Relaxed structures: amorphous Al0.7Dy0.3O1.5 on GaN

The learned potential PET-MAD made the insulator by melting and quenching. DFT then relaxed each cell, the stacks only partly.

A periodic stack with two interfaces, and hydrogen caps where the channel is cut (Al35Dy15Ga120H18N120O84), relaxed in r2SCAN:
392
Lattice="9.5674 5.5237 0 -9.5674 5.5237 0 0 0 46.319" pbc="T T T"
Ga 1.569 2.759 0.045
Ga 1.546 8.274 0.024
Ga -4.831 2.795 0.118
Ga 4.771 2.807 0.097
Ga 3.166 5.501 0.214
N -8.024 4.635 0.529
N -0.037 1.843 0.606
N -3.202 1.87 0.603
N -1.601 4.585 0.58
N -4.789 4.667 0.596
N 7.924 4.651 0.575
N -0.036 7.349 0.612
N -3.193 7.404 0.643
N 3.17 1.878 0.699
N 1.561 4.584 0.698
N 4.791 4.637 0.725
N 3.136 7.382 0.717
Ga -7.986 4.612 2.549
Ga -1.595 4.594 2.548
Ga 7.966 4.612 2.549
Ga -3.179 1.841 2.568
Ga -0.012 1.839 2.566
Ga 3.185 1.848 2.62
Ga -4.78 4.623 2.575
Ga 1.58 4.597 2.626
Ga 4.797 4.607 2.639
Ga -3.184 7.369 2.585
Ga -0.008 7.358 2.574
Ga 3.179 7.372 2.641
N 0 0 3.237
N -4.784 2.762 3.237
N -1.595 2.762 3.237
N 1.595 2.762 3.237
N 4.784 2.762 3.237
N -6.378 5.524 3.237
N -3.189 5.524 3.237
N 0 5.524 3.237
N 3.189 5.524 3.237
N 6.378 5.524 3.237
N -1.595 8.286 3.237
N 1.595 8.286 3.237
Ga 0 0 5.194
Ga -4.784 2.762 5.194
Ga -1.595 2.762 5.194
Ga 1.595 2.762 5.194
Ga 4.784 2.762 5.194
Ga -6.378 5.524 5.194
Ga -3.189 5.524 5.194
Ga 0 5.524 5.194
Ga 3.189 5.524 5.194
Ga 6.378 5.524 5.194
Ga -1.595 8.286 5.194
Ga 1.595 8.286 5.194
N -3.189 1.841 5.834
N 0 1.841 5.834
N 3.189 1.841 5.834
N -7.973 4.603 5.834
N -4.784 4.603 5.834
N -1.595 4.603 5.834
N 1.595 4.603 5.834
N 4.784 4.603 5.834
N 7.973 4.603 5.834
N -3.189 7.365 5.834
N 0 7.365 5.834
N 3.189 7.365 5.834
Ga -3.189 1.841 7.791
Ga 0 1.841 7.791
Ga 3.189 1.841 7.791
Ga -7.973 4.603 7.791
Ga -4.784 4.603 7.791
Ga -1.595 4.603 7.791
Ga 1.595 4.603 7.791
Ga 4.784 4.603 7.791
Ga 7.973 4.603 7.791
Ga -3.189 7.365 7.791
Ga 0 7.365 7.791
Ga 3.189 7.365 7.791
N 0 0 8.432
N -4.784 2.762 8.432
N -1.595 2.762 8.432
N 1.595 2.762 8.432
N 4.784 2.762 8.432
N -6.378 5.524 8.432
N -3.189 5.524 8.432
N 0 5.524 8.432
N 3.189 5.524 8.432
N 6.378 5.524 8.432
N -1.595 8.286 8.432
N 1.595 8.286 8.432
Ga 0 0 10.389
Ga -4.784 2.762 10.389
Ga -1.595 2.762 10.389
Ga 1.595 2.762 10.389
Ga 4.784 2.762 10.389
Ga -6.378 5.524 10.389
Ga -3.189 5.524 10.389
Ga 0 5.524 10.389
Ga 3.189 5.524 10.389
Ga 6.378 5.524 10.389
Ga -1.595 8.286 10.389
Ga 1.595 8.286 10.389
N -3.189 1.841 11.029
N 0 1.841 11.029
N 3.189 1.841 11.029
N -7.973 4.603 11.029
N -4.784 4.603 11.029
N -1.595 4.603 11.029
N 1.595 4.603 11.029
N 4.784 4.603 11.029
N 7.973 4.603 11.029
N -3.189 7.365 11.029
N 0 7.365 11.029
N 3.189 7.365 11.029
H -3.189 1.841 12.049
H 0 1.841 12.049
H 3.189 1.841 12.049
H -7.973 4.603 12.049
H -1.595 4.603 12.049
H 4.784 4.603 12.049
H -3.189 7.365 12.049
H 0 7.365 12.049
H 3.189 7.365 12.049
H -3.189 1.841 16.009
H 0 1.841 16.009
H 3.189 1.841 16.009
H -7.973 4.603 16.009
H -1.595 4.603 16.009
H 4.784 4.603 16.009
H -3.189 7.365 16.009
H 0 7.365 16.009
H 3.189 7.365 16.009
N -3.189 1.841 17.029
N 0 1.841 17.029
N 3.189 1.841 17.029
N -7.973 4.603 17.029
N -4.784 4.603 17.029
N -1.595 4.603 17.029
N 1.595 4.603 17.029
N 4.784 4.603 17.029
N 7.973 4.603 17.029
N -3.189 7.365 17.029
N 0 7.365 17.029
N 3.189 7.365 17.029
Ga 0 0 17.669
Ga -4.784 2.762 17.669
Ga -1.595 2.762 17.669
Ga 1.595 2.762 17.669
Ga 4.784 2.762 17.669
Ga -6.378 5.524 17.669
Ga -3.189 5.524 17.669
Ga 0 5.524 17.669
Ga 3.189 5.524 17.669
Ga 6.378 5.524 17.669
Ga -1.595 8.286 17.669
Ga 1.595 8.286 17.669
N 0 0 19.626
N -4.784 2.762 19.626
N -1.595 2.762 19.626
N 1.595 2.762 19.626
N 4.784 2.762 19.626
N -6.378 5.524 19.626
N -3.189 5.524 19.626
N 0 5.524 19.626
N 3.189 5.524 19.626
N 6.378 5.524 19.626
N -1.595 8.286 19.626
N 1.595 8.286 19.626
Ga -3.189 1.841 20.266
Ga 0 1.841 20.266
Ga 3.189 1.841 20.266
Ga -7.973 4.603 20.266
Ga -4.784 4.603 20.266
Ga -1.595 4.603 20.266
Ga 1.595 4.603 20.266
Ga 4.784 4.603 20.266
Ga 7.973 4.603 20.266
Ga -3.189 7.365 20.266
Ga 0 7.365 20.266
Ga 3.189 7.365 20.266
N -3.189 1.841 22.223
N 0 1.841 22.223
N 3.189 1.841 22.223
N -7.973 4.603 22.223
N -4.784 4.603 22.223
N -1.595 4.603 22.223
N 1.595 4.603 22.223
N 4.784 4.603 22.223
N 7.973 4.603 22.223
N -3.189 7.365 22.223
N 0 7.365 22.223
N 3.189 7.365 22.223
Ga 0 0 22.863
Ga -4.784 2.762 22.863
Ga -1.595 2.762 22.863
Ga 1.595 2.762 22.863
Ga 4.784 2.762 22.863
Ga -6.378 5.524 22.863
Ga -3.189 5.524 22.863
Ga 0 5.524 22.863
Ga 3.189 5.524 22.863
Ga 6.378 5.524 22.863
Ga -1.595 8.286 22.863
Ga 1.595 8.286 22.863
N 0 0 24.82
N -4.784 2.762 24.82
N -1.595 2.762 24.82
N 1.595 2.762 24.82
N 4.784 2.762 24.82
N -6.378 5.524 24.82
N -3.189 5.524 24.82
N 0 5.524 24.82
N 3.189 5.524 24.82
N 6.378 5.524 24.82
N -1.595 8.286 24.82
N 1.595 8.286 24.82
Ga -0.001 1.84 25.446
Ga -7.967 4.602 25.445
Ga 7.975 4.606 25.44
Ga 6.376 7.358 25.447
Ga -4.771 4.608 25.504
Ga -1.599 4.606 25.486
Ga 1.597 4.606 25.486
Ga 4.778 4.591 25.492
Ga -6.358 7.369 25.48
Ga -3.19 7.358 25.483
Ga 0.008 7.362 25.462
Ga 3.185 7.357 25.491
N 0.003 1.832 27.384
N -7.938 4.607 27.363
N 1.603 4.583 27.442
N 4.796 4.557 27.447
N -3.143 7.33 27.423
N 0.038 7.345 27.409
N 6.374 7.322 27.397
N -6.293 7.372 27.444
N -1.575 10.128 27.372
N -4.729 4.601 27.502
N -1.585 4.57 27.45
N 3.194 7.338 27.453
Ga -1.608 2.71 27.998
Ga 1.641 2.728 28
Ga -6.357 5.525 28.046
Ga 6.388 5.471 28.007
Ga -1.555 8.277 27.989
Ga 4.794 8.251 28.038
Ga 0.02 11.035 27.992
Ga 0.02 5.52 28.069
Ga 1.61 8.297 28.058
Ga -3.112 5.528 28.201
Ga 3.201 5.481 28.173
Ga -4.69 8.266 28.177
O 1.493 2.393 29.802
O -9.376 5.43 29.834
O -1.416 8.526 29.799
O -1.785 2.515 29.903
O 3.21 5.306 29.95
O -0.157 5.425 29.91
O 6.403 5.489 29.906
O -6.465 5.572 29.902
O 4.917 8.092 29.906
O 1.552 8.562 29.882
O -4.17 8.211 30.008
O -2.886 5.736 30.068
Al 6.345 7.196 30.534
Al -7.97 6.282 30.557
Al 0.064 9.281 30.709
Al -2.811 9.415 30.816
Dy -0.118 3.465 30.877
Al -3.907 6.786 31.095
Dy 3.297 9.106 31.105
Al -1.194 6.252 31.162
Dy 3.981 5.54 31.827
O -1.294 9.781 31.841
O -8.101 4.771 31.916
O 0.005 7.53 31.953
O -2.463 7.277 32.074
O 1.064 1.811 32.197
O 5.592 4.034 32.207
O 5.942 6.973 32.207
O -0.998 4.84 32.321
O -4.991 6.033 32.264
O 2.792 7.4 32.373
Al -1.305 8.402 32.967
Al -8.656 5.808 33.19
O 3.091 3.891 33.281
Al 1.278 7.294 33.297
Al 1.978 2.613 33.516
Al 5.51 3.768 33.931
O 0.872 5.715 33.976
Al -5.199 6.237 33.961
O -0.554 0.34 34.065
Al -0.658 4.691 34.072
O -7.12 6.449 34.166
Dy 6.845 6.831 34.189
O 0.166 8.53 34.267
O -2.297 9.15 34.276
O -1.912 3.307 34.415
O 0.79 3.274 34.645
O 4.984 5.284 34.721
O -4.658 7.766 34.782
O 2.407 7.487 34.955
O -4.925 5.029 35.191
Dy 2.664 5.131 35.176
Al -1.008 10.038 35.15
O -1.479 5.649 35.386
Al 1.09 8.373 35.95
O 5.463 7.757 36.011
Dy -2.905 4.132 36.127
Al 3.712 7.831 36.133
O 7.526 5.57 36.193
O 0.359 9.954 36.327
Al 0.642 2.932 36.358
Dy -6.819 5.539 36.423
Al -4.249 7.845 36.59
Al -1.423 6.663 36.839
O -2.564 7.942 36.853
O 2.658 8.978 36.927
O 1.27 1.457 37.009
O 1.688 4.221 37.017
O 0.261 7.198 37.005
O -0.938 2.97 37.137
O 3.45 6.353 37.068
O 4.501 3.756 37.168
Dy 5.599 5.651 37.217
O -5.176 6.603 37.536
Dy 9.009 5.741 37.931
O -2.056 5.483 38.064
Dy 1.661 6.151 38.349
Dy 3.035 3.31 38.75
Al -0.564 3.182 38.825
O 6.962 6.144 38.943
Al -5.154 6.459 39.315
O -0.011 1.693 39.512
O 0.594 4.342 39.466
O 0.702 10.222 39.624
Al -2.461 5.064 39.735
O -6.846 6.713 39.653
O -2.034 3.333 39.752
O 3.171 5.154 39.808
O -4.28 5.059 39.902
O -4.579 8.013 39.86
O 1.8 7.378 40.153
Al -2.603 1.703 40.329
Al 1.191 0.747 40.367
Al 1.252 8.936 40.694
O 5.425 7.882 40.914
O -1.372 5.593 41.017
Al -4.998 3.894 41.131
Al 0.05 4.598 41.13
Al 2.691 6.146 41.175
O -6.76 4.041 41.428
Al -4.246 8.194 41.559
O -1.843 1.165 41.95
O 0.996 0.869 42.106
O 1.185 5.627 42.053
O 0.095 8.871 42.071
O 5.555 4.268 42.214
O -2.813 7.367 42.226
O 0.089 3.372 42.372
O -5.27 6.99 42.449
O -4.103 4.399 42.548
O 3.71 6.686 42.491
O 2.969 3.794 42.778
Dy 7.631 4.471 43.005
Dy -0.757 6.89 43.043
Al -0.365 1.753 43.086
Al -3.832 6.063 43.054
Dy -3.519 2.257 43.173
Al 1.328 4.27 43.447
Dy -7.9 4.676 43.36
Al 4.439 4.616 43.616
Al 3.18 2.165 43.707
Al 3.124 7.184 44.053
O -0.216 0.146 44.254
O -1.618 2.472 44.327
O 0.26 5.378 44.445
O 6.009 5.526 44.369
O 1.726 8.163 44.449
O 1.544 2.732 44.494
O -2.87 5.871 44.477
O -6.523 5.981 44.487
O -1.398 8.477 44.457
O 4.5 3.044 44.62
O 4.475 8.146 44.629
O 3.188 5.541 44.686
Ga -0.089 0.052 46.18
Ga -1.601 2.757 46.177
Ga -3.155 5.579 46.249
Ga 6.301 5.561 46.247
Ga 0.007 5.493 46.268
Ga -6.39 5.606 46.308
Ga -1.615 8.314 46.265

A periodic stack with two interfaces, and hydrogen caps where the channel is cut (Al35Dy15Ga120H18N120O84), relaxed in r2SCAN:
392
Lattice="9.5674 5.5237 0 -9.5674 5.5237 0 0 0 46.2986" pbc="T T T"
Ga -6.386 5.524 0.038
Ga 0.014 5.554 0.002
Ga -0.006 0.03 0.052
Ga 1.541 2.732 0.086
Ga -3.249 5.547 0.063
Ga -1.593 8.283 0.059
N 3.171 1.847 0.628
N -0.097 1.874 0.631
N -7.987 4.613 0.624
N -1.614 4.642 0.596
N 4.785 4.608 0.6
N 3.144 7.34 0.606
N -3.218 7.393 0.64
N 6.345 7.361 0.568
N -4.81 4.585 0.672
N 1.58 4.581 0.659
N 0.007 7.369 0.658
N -1.574 10.136 0.685
Ga -0.022 1.847 2.593
Ga 3.193 1.842 2.591
Ga -4.788 4.594 2.602
Ga -1.593 4.606 2.574
Ga 1.596 4.606 2.599
Ga 4.783 4.603 2.569
Ga 7.975 4.606 2.612
Ga -3.195 7.373 2.591
Ga 0.009 7.367 2.593
Ga 3.182 7.363 2.558
Ga 6.372 7.367 2.552
Ga 1.594 10.122 2.585
N 0 0 3.237
N -4.784 2.762 3.237
N -1.595 2.762 3.237
N 1.595 2.762 3.237
N 4.784 2.762 3.237
N -6.378 5.524 3.237
N -3.189 5.524 3.237
N 0 5.524 3.237
N 3.189 5.524 3.237
N 6.378 5.524 3.237
N -1.595 8.286 3.237
N 1.595 8.286 3.237
Ga 0 0 5.194
Ga -4.784 2.762 5.194
Ga -1.595 2.762 5.194
Ga 1.595 2.762 5.194
Ga 4.784 2.762 5.194
Ga -6.378 5.524 5.194
Ga -3.189 5.524 5.194
Ga 0 5.524 5.194
Ga 3.189 5.524 5.194
Ga 6.378 5.524 5.194
Ga -1.595 8.286 5.194
Ga 1.595 8.286 5.194
N -3.189 1.841 5.835
N 0 1.841 5.835
N 3.189 1.841 5.835
N -7.973 4.603 5.835
N -4.784 4.603 5.835
N -1.595 4.603 5.835
N 1.595 4.603 5.835
N 4.784 4.603 5.835
N 7.973 4.603 5.835
N -3.189 7.365 5.835
N 0 7.365 5.835
N 3.189 7.365 5.835
Ga -3.189 1.841 7.792
Ga 0 1.841 7.792
Ga 3.189 1.841 7.792
Ga -7.973 4.603 7.792
Ga -4.784 4.603 7.792
Ga -1.595 4.603 7.792
Ga 1.595 4.603 7.792
Ga 4.784 4.603 7.792
Ga 7.973 4.603 7.792
Ga -3.189 7.365 7.792
Ga 0 7.365 7.792
Ga 3.189 7.365 7.792
N 0 0 8.432
N -4.784 2.762 8.432
N -1.595 2.762 8.432
N 1.595 2.762 8.432
N 4.784 2.762 8.432
N -6.378 5.524 8.432
N -3.189 5.524 8.432
N 0 5.524 8.432
N 3.189 5.524 8.432
N 6.378 5.524 8.432
N -1.595 8.286 8.432
N 1.595 8.286 8.432
Ga 0 0 10.389
Ga -4.784 2.762 10.389
Ga -1.595 2.762 10.389
Ga 1.595 2.762 10.389
Ga 4.784 2.762 10.389
Ga -6.378 5.524 10.389
Ga -3.189 5.524 10.389
Ga 0 5.524 10.389
Ga 3.189 5.524 10.389
Ga 6.378 5.524 10.389
Ga -1.595 8.286 10.389
Ga 1.595 8.286 10.389
N -3.189 1.841 11.029
N 0 1.841 11.029
N 3.189 1.841 11.029
N -7.973 4.603 11.029
N -4.784 4.603 11.029
N -1.595 4.603 11.029
N 1.595 4.603 11.029
N 4.784 4.603 11.029
N 7.973 4.603 11.029
N -3.189 7.365 11.029
N 0 7.365 11.029
N 3.189 7.365 11.029
H -3.189 1.841 12.049
H 0 1.841 12.049
H 3.189 1.841 12.049
H -7.973 4.603 12.049
H -1.595 4.603 12.049
H 4.784 4.603 12.049
H -3.189 7.365 12.049
H 0 7.365 12.049
H 3.189 7.365 12.049
H -3.189 1.841 16.009
H 0 1.841 16.009
H 3.189 1.841 16.009
H -7.973 4.603 16.009
H -1.595 4.603 16.009
H 4.784 4.603 16.009
H -3.189 7.365 16.009
H 0 7.365 16.009
H 3.189 7.365 16.009
N -3.189 1.841 17.029
N 0 1.841 17.029
N 3.189 1.841 17.029
N -7.973 4.603 17.029
N -4.784 4.603 17.029
N -1.595 4.603 17.029
N 1.595 4.603 17.029
N 4.784 4.603 17.029
N 7.973 4.603 17.029
N -3.189 7.365 17.029
N 0 7.365 17.029
N 3.189 7.365 17.029
Ga 0 0 17.669
Ga -4.784 2.762 17.669
Ga -1.595 2.762 17.669
Ga 1.595 2.762 17.669
Ga 4.784 2.762 17.669
Ga -6.378 5.524 17.669
Ga -3.189 5.524 17.669
Ga 0 5.524 17.669
Ga 3.189 5.524 17.669
Ga 6.378 5.524 17.669
Ga -1.595 8.286 17.669
Ga 1.595 8.286 17.669
N 0 0 19.626
N -4.784 2.762 19.626
N -1.595 2.762 19.626
N 1.595 2.762 19.626
N 4.784 2.762 19.626
N -6.378 5.524 19.626
N -3.189 5.524 19.626
N 0 5.524 19.626
N 3.189 5.524 19.626
N 6.378 5.524 19.626
N -1.595 8.286 19.626
N 1.595 8.286 19.626
Ga -3.189 1.841 20.266
Ga 0 1.841 20.266
Ga 3.189 1.841 20.266
Ga -7.973 4.603 20.266
Ga -4.784 4.603 20.266
Ga -1.595 4.603 20.266
Ga 1.595 4.603 20.266
Ga 4.784 4.603 20.266
Ga 7.973 4.603 20.266
Ga -3.189 7.365 20.266
Ga 0 7.365 20.266
Ga 3.189 7.365 20.266
N -3.189 1.841 22.223
N 0 1.841 22.223
N 3.189 1.841 22.223
N -7.973 4.603 22.223
N -4.784 4.603 22.223
N -1.595 4.603 22.223
N 1.595 4.603 22.223
N 4.784 4.603 22.223
N 7.973 4.603 22.223
N -3.189 7.365 22.223
N 0 7.365 22.223
N 3.189 7.365 22.223
Ga 0 0 22.863
Ga -4.784 2.762 22.863
Ga -1.595 2.762 22.863
Ga 1.595 2.762 22.863
Ga 4.784 2.762 22.863
Ga -6.378 5.524 22.863
Ga -3.189 5.524 22.863
Ga 0 5.524 22.863
Ga 3.189 5.524 22.863
Ga 6.378 5.524 22.863
Ga -1.595 8.286 22.863
Ga 1.595 8.286 22.863
N 0 0 24.82
N -4.784 2.762 24.82
N -1.595 2.762 24.82
N 1.595 2.762 24.82
N 4.784 2.762 24.82
N -6.378 5.524 24.82
N -3.189 5.524 24.82
N 0 5.524 24.82
N 3.189 5.524 24.82
N 6.378 5.524 24.82
N -1.595 8.286 24.82
N 1.595 8.286 24.82
Ga -1.593 4.607 25.434
Ga 1.602 4.601 25.446
Ga 0 1.842 25.453
Ga -7.96 4.595 25.465
Ga -4.782 4.588 25.501
Ga 4.785 4.616 25.503
Ga 7.971 4.606 25.459
Ga -6.366 7.364 25.465
Ga -3.192 7.372 25.48
Ga 0 7.372 25.456
Ga 3.188 7.363 25.509
Ga 6.37 7.363 25.497
N -3.188 1.845 27.45
N 0.012 1.835 27.42
N -7.913 4.584 27.417
N -1.571 4.623 27.356
N 1.61 4.576 27.381
N -6.335 7.364 27.409
N 0.002 7.372 27.396
N -1.559 10.132 27.389
N -4.757 4.556 27.484
N 4.798 4.658 27.47
N -3.193 7.383 27.45
N 3.167 7.351 27.491
Ga 1.612 2.748 27.998
Ga -1.59 2.785 28
Ga -9.53 5.511 27.985
Ga -3.159 5.522 28.028
Ga 0.032 5.524 27.959
Ga 4.801 2.809 28.098
Ga -6.32 5.521 28.077
Ga 3.161 5.516 28.138
Ga 6.444 5.531 28.138
Ga -1.587 8.293 28.063
Ga 1.578 8.278 28.097
Ga 4.777 8.223 28.222
O -1.584 3.066 29.817
O -9.098 5.377 29.825
O -0.003 5.509 29.828
O 1.826 2.547 29.872
O 4.711 3.103 29.94
O -2.939 5.48 29.863
O 6.801 5.558 29.934
O -1.5 8.564 29.874
O 2.68 5.292 29.957
O -6.288 5.69 29.96
O 4.736 7.924 30.031
O 1.237 8.14 29.984
Al -1.454 4.714 30.437
Al -7.811 6.405 30.531
Al 3.1 3.651 30.57
Al -0.06 9.293 30.564
Al 1.211 6.48 30.85
Dy -2.788 1.756 31.189
Dy 6.489 3.754 31.392
Dy -4.562 5.601 31.407
Al 4.027 7.589 31.728
O -0.683 9.976 32.041
O 5.086 6.195 32.089
O 2.452 6.828 32.149
O 3.314 3.261 32.226
O -1.621 4.532 32.192
O -0.069 6.743 32.166
O -4.779 3.618 32.299
O -7.96 6.395 32.273
O -2.922 7.184 32.341
O -0.889 1.848 32.466
Al -0.024 0.336 32.876
Al -0.452 3.462 33.117
O 0.98 4.439 33.068
Al -1.633 6.182 33.087
O -5.381 6.252 33.303
Al 2.826 1.914 33.414
O 6.094 4.19 33.546
Al 0.995 6.159 33.538
Dy 3.892 5.127 33.725
O -2.804 5.522 34.442
Dy -4.828 4.31 34.507
O 4.338 7.511 34.463
Dy -3.817 7.575 34.507
O 3.755 3.021 34.65
O 9.177 5.569 34.583
O -0.506 6.525 34.617
O -0.855 3.226 34.809
O 2.151 6.271 34.828
O 1.843 1.444 34.897
Al 6.957 4.82 34.954
O 6.948 6.604 35.048
O -6.826 3.987 35.246
Al -0.977 1.573 35.363
O -1.93 8.827 35.54
Al 2.698 7.76 35.605
Al 5.384 7.084 35.805
O 5.355 5.116 35.987
Al -0.638 7.715 35.98
Al 3.045 2.064 36.067
O -4.933 6.522 36.14
O -3.57 3.274 36.313
Dy -1.599 4.718 36.258
Dy -8.328 5.2 36.264
O 0.919 8.312 36.587
O 3.896 7.299 36.89
O -0.571 1.293 37.032
O 3.111 3.586 37.084
Al 4.769 4.155 37.343
O -1.414 6.767 37.312
O 0.333 3.881 37.428
O -6.981 6.414 37.452
O -3.919 8.249 37.813
Al -5.204 6.4 37.956
Al -3.768 3.394 38.1
Al 1.859 4.365 38.065
Al -0.538 2.583 38.255
O -2.019 3.635 38.401
Al -2.34 7.846 38.435
O 2.011 6.069 38.471
O -4.415 4.93 38.585
Al 3.726 6.85 38.566
O 4.529 5.157 38.77
O -1.217 9.079 38.903
Dy 0.924 8.005 39.058
O 5.398 7.584 39.153
O 3.023 8.177 39.546
O -5.557 7.04 39.617
O -0.152 1.754 39.751
O 2.279 3.856 39.782
O 1.086 10.107 39.769
O -2.737 7.001 39.959
Al 3.916 4.375 40.214
Dy 8.74 5.17 40.275
O -0.098 4.313 40.358
Dy -2.105 4.946 40.393
Dy -6.767 5.478 40.669
Al -4.275 7.381 40.747
Al 1.469 5.25 40.819
O 0.752 6.865 41.014
Al 0.531 2.748 41.103
O 5.058 3.536 41.247
Dy 4.466 7.82 41.19
O 3.413 5.716 41.297
O 1.594 1.339 41.925
O -3.096 3.639 42.012
O -6.338 3.866 42.101
O -4.726 6.316 42.057
O 1.427 4.082 42.229
O -0.966 9.614 42.215
O 6.021 6.504 42.268
O -0.724 2.022 42.391
O -1.631 5.816 42.464
Al -2.423 2.177 42.83
Dy -0.171 7.37 42.934
Dy 4.86 4.783 43.094
Al 0.644 1.446 43.411
Al -2.542 4.696 43.401
Al -6.468 3.75 43.809
Al -4.915 6.505 43.755
Al -1.369 10.051 43.841
Al 1.517 4.416 43.904
O -0.103 0.176 44.446
O -2.096 3.167 44.356
O 3.082 5.084 44.444
O -6.293 5.497 44.441
O -4.864 8.16 44.369
O 4.465 8.366 44.423
O 1.608 8.481 44.365
O 1.257 2.734 44.524
O 6.651 5.191 44.462
O -3.524 5.633 44.513
O 0.317 5.587 44.475
O -1.329 8.45 44.566
Ga -1.685 2.826 46.193
Ga 4.763 2.782 46.221
Ga 1.558 8.28 46.205
Ga 4.733 8.274 46.21
Ga 3.166 5.504 46.271
Ga 6.41 5.496 46.291
